Relaxed surfaces of Sc5Se2As3 (P-3m1)

Miller indices refer to the conventional cell with roughly a = 3.9 Å, c = 16.1 Å. A slab's termination, or an adsorbate's site, needn't be the most stable one. Unless it was free, the lattice is the bulk crystal's, which may come from another functional.

A (10-12) slab (9 As, 15 Sc and 6 Se atoms), relaxed in RPBE:
30
Lattice="3.9083 0 0 0 17.525 0 0 0 24.493" pbc="T T F"
Se 0 12.386 7.565
Sc 1.954 10.362 8.098
As 0 8.548 8.211
Sc 1.954 6.684 8.874
As 0 4.801 9.011
Sc 1.954 13.328 9.229
Sc 1.954 3.001 9.651
As 0 1.038 9.777
Sc 1.954 16.88 10.452
Se 1.954 11.102 10.701
Se 0 14.726 10.68
Sc 0 9.075 10.992
As 1.954 7.294 11.461
Sc 0 5.386 11.845
As 1.954 3.533 12.247
Sc 0 12.295 12.247
Sc 0 1.679 12.648
As 1.954 17.297 13.032
Sc 0 15.515 13.501
Se 0 9.864 13.813
Se 1.954 13.489 13.792
Sc 1.954 7.71 14.041
As 0 6.028 14.716
Sc 1.954 4.064 14.842
Sc 1.954 11.263 15.264
As 0 2.265 15.482
Sc 1.954 0.382 15.619
As 0 16.042 16.282
Sc 1.954 14.228 16.395
Se 0 12.205 16.928

A (10-12) slab with N added as an adsorbate (18 As, 1 N, 30 Sc and 12 Se atoms), relaxed in RPBE with the first 38 atoms held:
61
Lattice="7.8166 0 0 0 17.525 0 0 0 24.493" pbc="T T F"
Se 0 12.386 6.315
Se 3.908 12.386 6.315
Sc 1.954 10.362 6.848
Sc 5.862 10.362 6.848
As 0 8.548 6.961
As 3.908 8.548 6.961
Sc 1.954 6.684 7.624
Sc 5.862 6.684 7.624
As 0 4.801 7.761
As 3.908 4.801 7.761
Sc 1.954 13.328 7.979
Sc 5.862 13.328 7.979
Sc 1.954 3.001 8.401
Sc 5.862 3.001 8.401
As 0 1.038 8.527
As 3.908 1.038 8.527
Sc 1.954 16.88 9.202
Sc 5.862 16.88 9.202
Se 0 14.726 9.43
Se 3.908 14.726 9.43
Se 1.954 11.102 9.451
Se 5.862 11.102 9.451
Sc 0 9.075 9.742
Sc 3.908 9.075 9.742
As 1.954 7.294 10.211
As 5.862 7.294 10.211
Sc 0 5.386 10.595
Sc 3.908 5.386 10.595
As 1.954 3.533 10.997
As 5.862 3.533 10.997
Sc 0 12.295 10.997
Sc 3.908 12.295 10.997
Sc 0 1.679 11.398
Sc 3.908 1.679 11.398
As 1.954 17.297 11.782
As 5.862 17.297 11.782
Sc 0 15.515 12.251
Sc 3.908 15.515 12.251
Se 3.993 9.941 12.508
Se 7.732 9.941 12.508
Se 1.954 13.464 12.549
Se 5.862 13.501 12.553
Sc 5.862 7.676 12.811
Sc 1.954 7.811 13.279
As 3.954 5.947 13.422
As 7.771 5.947 13.422
Sc 1.954 4.05 13.605
Sc 5.862 4.033 13.605
Sc 5.862 11.276 14.025
As 0.004 2.233 14.228
As 3.905 2.233 14.228
Sc 1.954 0.358 14.374
Sc 5.862 0.361 14.381
Sc 1.954 10.681 14.514
N 1.954 8.873 14.855
As 0.019 16.02 15.027
As 3.889 16.02 15.027
Sc 1.954 14.14 15.136
Sc 5.862 14.234 15.187
Se 3.973 12.257 15.75
Se 7.752 12.257 15.75

A (10-12) slab with N added as an adsorbate (18 As, 1 N, 30 Sc and 12 Se atoms), relaxed in RPBE with the first 38 atoms held:
61
Lattice="7.8166 0 0 0 17.525 0 0 0 24.493" pbc="T T F"
Se 0 12.386 6.315
Se 3.908 12.386 6.315
Sc 1.954 10.362 6.848
Sc 5.862 10.362 6.848
As 0 8.548 6.961
As 3.908 8.548 6.961
Sc 1.954 6.684 7.624
Sc 5.862 6.684 7.624
As 0 4.801 7.761
As 3.908 4.801 7.761
Sc 1.954 13.328 7.979
Sc 5.862 13.328 7.979
Sc 1.954 3.001 8.401
Sc 5.862 3.001 8.401
As 0 1.038 8.527
As 3.908 1.038 8.527
Sc 1.954 16.88 9.202
Sc 5.862 16.88 9.202
Se 0 14.726 9.43
Se 3.908 14.726 9.43
Se 1.954 11.102 9.451
Se 5.862 11.102 9.451
Sc 0 9.075 9.742
Sc 3.908 9.075 9.742
As 1.954 7.294 10.211
As 5.862 7.294 10.211
Sc 0 5.386 10.595
Sc 3.908 5.386 10.595
As 1.954 3.533 10.997
As 5.862 3.533 10.997
Sc 0 12.295 10.997
Sc 3.908 12.295 10.997
Sc 0 1.679 11.398
Sc 3.908 1.679 11.398
As 1.954 17.297 11.782
As 5.862 17.297 11.782
Sc 0 15.515 12.251
Sc 3.908 15.515 12.251
Se 3.991 9.887 12.436
Se 7.658 9.87 12.404
Se 5.866 13.487 12.523
Se 1.996 13.379 12.636
Sc 5.807 7.73 12.741
Sc 1.992 7.954 13.086
As 3.895 6.021 13.445
Sc 1.947 4.086 13.609
Sc 5.858 4.084 13.602
As 7.783 6.119 13.568
As 0.004 2.261 14.234
As 3.906 2.26 14.226
Sc 1.96 0.356 14.377
Sc 5.876 0.361 14.372
Sc 2.54 10.996 14.417
N 1.796 9.177 14.815
As 0 15.96 15.041
As 3.956 16.007 15.002
Sc 7.785 9.503 15.075
Sc 5.87 14.044 15.111
Sc 2.018 14.196 15.245
Se 0.186 12.073 15.706
Se 3.961 12.433 16.109

A (10-12) slab (18 As, 30 Sc and 12 Se atoms), relaxed in RPBE with the first 38 atoms held:
60
Lattice="7.8166 0 0 0 17.525 0 0 0 24.493" pbc="T T F"
Se 0 12.386 6.315
Se 3.908 12.386 6.315
Sc 1.954 10.362 6.848
Sc 5.862 10.362 6.848
As 0 8.548 6.961
As 3.908 8.548 6.961
Sc 1.954 6.684 7.624
Sc 5.862 6.684 7.624
As 0 4.801 7.761
As 3.908 4.801 7.761
Sc 1.954 13.328 7.979
Sc 5.862 13.328 7.979
Sc 1.954 3.001 8.401
Sc 5.862 3.001 8.401
As 0 1.038 8.527
As 3.908 1.038 8.527
Sc 1.954 16.88 9.202
Sc 5.862 16.88 9.202
Se 0 14.726 9.43
Se 3.908 14.726 9.43
Se 1.954 11.102 9.451
Se 5.862 11.102 9.451
Sc 0 9.075 9.742
Sc 3.908 9.075 9.742
As 1.954 7.294 10.211
As 5.862 7.294 10.211
Sc 0 5.386 10.595
Sc 3.908 5.386 10.595
As 1.954 3.533 10.997
As 5.862 3.533 10.997
Sc 0 12.295 10.997
Sc 3.908 12.295 10.997
Sc 0 1.679 11.398
Sc 3.908 1.679 11.398
As 1.954 17.297 11.782
As 5.862 17.297 11.782
Sc 0 15.515 12.251
Sc 3.908 15.515 12.251
Se 1.954 13.49 12.541
Se 5.862 13.49 12.541
Se 0 9.863 12.566
Se 3.908 9.863 12.566
Sc 1.954 7.708 12.793
Sc 5.862 7.708 12.793
As 0 6.025 13.466
As 3.908 6.025 13.466
Sc 1.954 4.062 13.594
Sc 5.862 4.062 13.594
Sc 1.954 11.264 14.013
Sc 5.862 11.264 14.013
As 0 2.263 14.233
As 3.908 2.263 14.233
Sc 1.954 0.38 14.371
Sc 5.862 0.381 14.371
As 0 16.04 15.035
As 3.908 16.04 15.035
Sc 1.954 14.228 15.149
Sc 5.862 14.228 15.148
Se 0 12.199 15.679
Se 3.908 12.199 15.679

A (10-13) slab with N added as an adsorbate (18 As, 1 N, 30 Sc and 12 Se atoms), relaxed in RPBE with the first 39 atoms held:
61
Lattice="7.8166 0 0 1.9542 19.0894 0 0 0 23.4984" pbc="T T F"
Sc 1.961 18.796 6.749
Se 1.955 16.274 7.155
Se 5.86 16.317 7.237
As 5.862 12.433 7.343
As 1.954 12.487 7.336
As 1.956 8.619 7.501
As 5.861 8.627 7.505
Sc 3.966 14.258 7.548
Sc 7.756 14.265 7.532
As 1.954 4.78 7.672
As 5.863 4.779 7.668
Sc 3.895 10.508 7.685
Sc 7.831 10.506 7.662
Se 1.976 0.873 7.922
Se 5.856 0.874 7.935
Sc 3.912 6.743 7.855
Sc 7.814 6.74 7.857
Sc 3.908 3.019 8.054
Sc 7.817 3.004 8.112
Sc 3.924 17.232 9.002
Sc 7.802 17.263 8.968
Sc 1.953 12.575 10.164
Sc 5.864 12.569 10.183
Se 3.905 14.672 10.201
Se 7.816 14.686 10.2
As 3.906 10.716 10.332
As 7.818 10.708 10.293
Sc 5.863 8.75 10.391
Sc 1.954 8.75 10.394
As 3.908 6.844 10.499
As 7.817 6.844 10.499
Sc 1.954 4.938 10.607
Sc 5.863 4.938 10.605
As 3.911 2.972 10.666
As 7.815 2.98 10.706
Sc 1.953 1.119 10.816
Sc 5.864 1.113 10.834
Se 1.954 18.091 10.799
Se 5.866 18.106 10.797
Sc 1.954 15.533 11.931
Sc 6.117 15.64 12.049
Sc 7.818 10.805 12.911
Sc 3.919 10.797 12.964
N 8.029 16.024 13.05
Sc 3.884 6.988 13.145
Sc 7.805 6.98 13.145
Se 1.944 12.895 13.109
Se 5.978 12.942 13.158
Sc 3.858 3.142 13.337
Sc 7.736 3.16 13.347
As 1.954 8.97 13.304
As 5.857 8.964 13.304
As 1.922 5.058 13.48
As 5.813 5.061 13.485
Sc 5.531 18.587 13.486
As 1.77 1.229 13.597
As 5.764 1.042 13.656
Se 3.959 16.352 13.693
Sc 9.075 17.704 13.985
Sc 7.978 14.615 14.462
Se 8.48 16.445 16.164

A (10-13) slab with N added as an adsorbate (18 As, 1 N, 30 Sc and 12 Se atoms), relaxed in RPBE with the first 39 atoms held:
61
Lattice="7.8166 0 0 1.9542 19.0894 0 0 0 23.4984" pbc="T T F"
Sc 1.961 18.796 6.749
Se 1.955 16.274 7.155
Se 5.86 16.317 7.237
As 5.862 12.433 7.343
As 1.954 12.487 7.336
As 1.956 8.619 7.501
As 5.861 8.627 7.505
Sc 3.966 14.258 7.548
Sc 7.756 14.265 7.532
As 1.954 4.78 7.672
As 5.863 4.779 7.668
Sc 3.895 10.508 7.685
Sc 7.831 10.506 7.662
Se 1.976 0.873 7.922
Se 5.856 0.874 7.935
Sc 3.912 6.743 7.855
Sc 7.814 6.74 7.857
Sc 3.908 3.019 8.054
Sc 7.817 3.004 8.112
Sc 3.924 17.232 9.002
Sc 7.802 17.263 8.968
Sc 1.953 12.575 10.164
Sc 5.864 12.569 10.183
Se 3.905 14.672 10.201
Se 7.816 14.686 10.2
As 3.906 10.716 10.332
As 7.818 10.708 10.293
Sc 5.863 8.75 10.391
Sc 1.954 8.75 10.394
As 3.908 6.844 10.499
As 7.817 6.844 10.499
Sc 1.954 4.938 10.607
Sc 5.863 4.938 10.605
As 3.911 2.972 10.666
As 7.815 2.98 10.706
Sc 1.953 1.119 10.816
Sc 5.864 1.113 10.834
Se 1.954 18.091 10.799
Se 5.866 18.106 10.797
Sc 1.987 15.511 12.047
Sc 5.827 15.537 11.994
Se 2.044 12.93 12.914
Se 5.766 12.932 12.923
Sc 3.911 10.7 12.966
Sc 3.907 6.936 13.151
Sc 7.818 6.952 13.151
Sc 3.914 3.159 13.319
Sc 7.811 3.158 13.342
As 1.997 8.869 13.278
As 5.819 8.867 13.279
Sc 7.815 10.755 13.368
As 1.951 5.042 13.483
As 5.865 5.044 13.484
Sc 1.986 18.48 13.484
Sc 5.832 18.476 13.456
As 1.956 1.218 13.656
As 5.861 1.182 13.66
Se 3.908 16.461 13.748
Se 7.817 16.37 13.809
Sc 7.807 13.48 14.642
N 7.828 11.702 15.053

A (10-13) slab with N added as an adsorbate (18 As, 1 N, 30 Sc and 12 Se atoms), relaxed in RPBE with the first 39 atoms held:
61
Lattice="7.8166 0 0 1.9542 19.0894 0 0 0 23.4984" pbc="T T F"
Sc 1.961 18.796 6.749
Se 1.955 16.274 7.155
Se 5.86 16.317 7.237
As 5.862 12.433 7.343
As 1.954 12.487 7.336
As 1.956 8.619 7.501
As 5.861 8.627 7.505
Sc 3.966 14.258 7.548
Sc 7.756 14.265 7.532
As 1.954 4.78 7.672
As 5.863 4.779 7.668
Sc 3.895 10.508 7.685
Sc 7.831 10.506 7.662
Se 1.976 0.873 7.922
Se 5.856 0.874 7.935
Sc 3.912 6.743 7.855
Sc 7.814 6.74 7.857
Sc 3.908 3.019 8.054
Sc 7.817 3.004 8.112
Sc 3.924 17.232 9.002
Sc 7.802 17.263 8.968
Sc 1.953 12.575 10.164
Sc 5.864 12.569 10.183
Se 3.905 14.672 10.201
Se 7.816 14.686 10.2
As 3.906 10.716 10.332
As 7.818 10.708 10.293
Sc 5.863 8.75 10.391
Sc 1.954 8.75 10.394
As 3.908 6.844 10.499
As 7.817 6.844 10.499
Sc 1.954 4.938 10.607
Sc 5.863 4.938 10.605
As 3.911 2.972 10.666
As 7.815 2.98 10.706
Sc 1.953 1.119 10.816
Sc 5.864 1.113 10.834
Se 1.954 18.091 10.799
Se 5.866 18.106 10.797
Sc 2.062 15.365 11.945
Sc 5.877 15.498 12.005
N 1.809 13.395 12.225
Sc 7.763 10.479 13.017
Se 6.003 12.777 13.033
Sc 3.88 6.856 13.142
Sc 7.745 6.862 13.142
Sc 3.66 10.752 13.106
As 1.918 8.703 13.161
Sc 3.889 3.109 13.319
Sc 7.793 3.101 13.343
As 5.722 8.869 13.318
As 1.918 4.988 13.492
As 5.832 4.977 13.497
Sc 1.997 18.426 13.482
Sc 5.82 18.417 13.457
As 5.857 1.113 13.663
As 1.949 1.159 13.653
Se 3.936 16.386 13.741
Se 7.928 16.238 13.776
Sc 8.534 13.468 13.858
Se 1.744 11.46 15.02

A (10-13) slab (18 As, 30 Sc and 12 Se atoms), relaxed in RPBE with the first 39 atoms held:
60
Lattice="7.8166 0 0 1.9542 19.0894 0 0 0 23.4984" pbc="T T F"
Sc 1.961 18.796 6.749
Se 1.955 16.274 7.155
Se 5.86 16.317 7.237
As 5.862 12.433 7.343
As 1.954 12.487 7.336
As 1.956 8.619 7.501
As 5.861 8.627 7.505
Sc 3.966 14.258 7.548
Sc 7.756 14.265 7.532
As 1.954 4.78 7.672
As 5.863 4.779 7.668
Sc 3.895 10.508 7.685
Sc 7.831 10.506 7.662
Se 1.976 0.873 7.922
Se 5.856 0.874 7.935
Sc 3.912 6.743 7.855
Sc 7.814 6.74 7.857
Sc 3.908 3.019 8.054
Sc 7.817 3.004 8.112
Sc 3.924 17.232 9.002
Sc 7.802 17.263 8.968
Sc 1.953 12.575 10.164
Sc 5.864 12.569 10.183
Se 3.905 14.672 10.201
Se 7.816 14.686 10.2
As 3.906 10.716 10.332
As 7.818 10.708 10.293
Sc 5.863 8.75 10.391
Sc 1.954 8.75 10.394
As 3.908 6.844 10.499
As 7.817 6.844 10.499
Sc 1.954 4.938 10.607
Sc 5.863 4.938 10.605
As 3.911 2.972 10.666
As 7.815 2.98 10.706
Sc 1.953 1.119 10.816
Sc 5.864 1.113 10.834
Se 1.954 18.091 10.799
Se 5.866 18.106 10.797
Sc 1.97 15.517 12.03
Sc 5.844 15.548 11.994
Sc 3.908 10.67 12.944
Sc 7.817 10.684 12.887
Sc 3.905 6.945 13.143
Sc 7.82 6.947 13.141
Se 1.963 12.813 13.064
Se 5.838 12.814 13.078
Sc 3.922 3.18 13.314
Sc 7.802 3.182 13.337
As 1.954 8.909 13.329
As 5.863 8.908 13.325
As 1.956 5.06 13.493
As 5.861 5.069 13.498
Sc 2.014 18.514 13.468
Sc 5.807 18.519 13.451
As 5.863 1.2 13.661
As 1.955 1.253 13.655
Se 3.91 16.46 13.76
Se 7.815 16.498 13.833
Sc 7.81 13.979 14.247
